Relaxed surfaces of GaPSe4 (P-42c)

Miller indices refer to the conventional cell with roughly a = 6.2 Å, c = 9.3 Å. A slab's termination, or an adsorbate's site, needn't be the most stable one. Unless it was free, the lattice is the bulk crystal's, which may come from another functional.

A (001) slab (4 Ga, 4 P and 16 Se atoms), relaxed in r2SCAN+rVV10:
24
Lattice="6.1105 0 0 0 6.1105 0 0 0 29.6902" pbc="T T F"
Se 1.663 1.225 6.952
Se 4.448 4.885 6.952
Ga 0 0 8.198
P 3.055 0 8.169
Se 4.443 1.235 9.422
Se 1.668 4.876 9.422
Se 1.233 1.66 11.388
Se 4.878 4.451 11.388
Ga 0 0 12.628
P 0 3.055 12.625
Se 4.876 1.661 13.863
Se 1.235 4.449 13.863
Se 1.661 1.235 15.827
Se 4.449 4.876 15.827
Ga 0 0 17.062
P 3.055 0 17.065
Se 4.451 1.233 18.302
Se 1.66 4.878 18.302
Se 1.235 1.668 20.269
Se 4.876 4.443 20.269
Ga 0 0 21.492
P 0 3.055 21.521
Se 4.885 1.663 22.738
Se 1.225 4.448 22.738
